Relaxed point defects in CaNiRuGe2 (I-4m2)

Each is one defect in a periodic cell, named by the atoms that it adds and removes. Nearby atoms may have rearranged, and its site needn't be the most stable one. Unless it was free, the lattice is the bulk crystal's, which may come from another functional.

One Ru vacancy (Ca12Ge24Ni12Ru11), relaxed in r2SCAN:
59
Lattice="0 0 10.5271 -2.0166 -10.0829 -5.2636 4.0332 -28.2322 0" pbc="T T T"
Ge 0.013 -20.167 -3.933
Ni 2.017 -36.299 -2.632
Ni 2.012 -32.278 -2.63
Ni 1.961 -28.288 -2.632
Ru 0 -22.182 -2.632
Ru -0.019 -18.146 -2.634
Ru 0.023 -14.093 -2.632
Ge 2.166 -26.222 -1.551
Ge 2.016 -38.296 -1.319
Ge 2.018 -34.301 -1.319
Ge 2.002 -30.271 -1.336
Ge 2.015 -22.169 -1.33
Ca 0.027 -24.223 -0.032
Ca -0.027 -20.141 -0.032
Ca -0.033 -16.15 -0.032
Ca -0.024 -12.072 0.032
Ca -0.024 -8.064 0.048
Ca -0.018 -4.066 0.032
Ge 2.025 -30.254 1.347
Ge 2.036 -26.217 1.319
Ge 2.011 -22.192 1.332
Ge 1.994 -18.164 1.336
Ge 2.003 -14.115 1.33
Ge 2.011 -38.165 1.551
Ge 2.023 -34.432 1.551
Ru 2.02 -32.284 2.634
Ru 2.025 -28.223 2.632
Ru 2.028 -24.21 2.632
Ni 0 -22.182 2.632
Ru 1.993 -20.189 2.632
Ni -0.013 -18.154 2.63
Ru 2.036 -16.136 2.629
Ni -0.004 -14.12 2.632
Ni 0.041 -10.124 2.632
Ni 0.055 -5.994 2.632
Ni 0.005 -2.004 2.633
Ge -0.15 -8.06 3.712
Ge 0.01 -24.193 3.932
Ge -0.01 -20.172 3.932
Ge 0.005 -16.141 3.916
Ge 0.001 -12.113 3.933
Ge 0.015 -4.011 3.928
Ca 2.014 -38.291 5.215
Ca 2.019 -34.306 5.215
Ca 2.049 -18.132 5.232
Ca 2.034 -30.216 5.295
Ca 2.04 -26.218 5.312
Ca 2.041 -22.21 5.295
Ge 0.023 -16.118 6.599
Ge 0.006 -12.09 6.596
Ge -0.019 -8.065 6.582
Ge -0.008 -4.028 6.611
Ni 1.975 -24.158 7.895
Ni 2.02 -20.162 7.895
Ni 2.029 -16.128 7.894
Ru -0.011 -10.072 7.895
Ru -0.009 -6.059 7.895
Ru -0.003 -1.998 7.898
Ge 2.012 -18.141 9.18
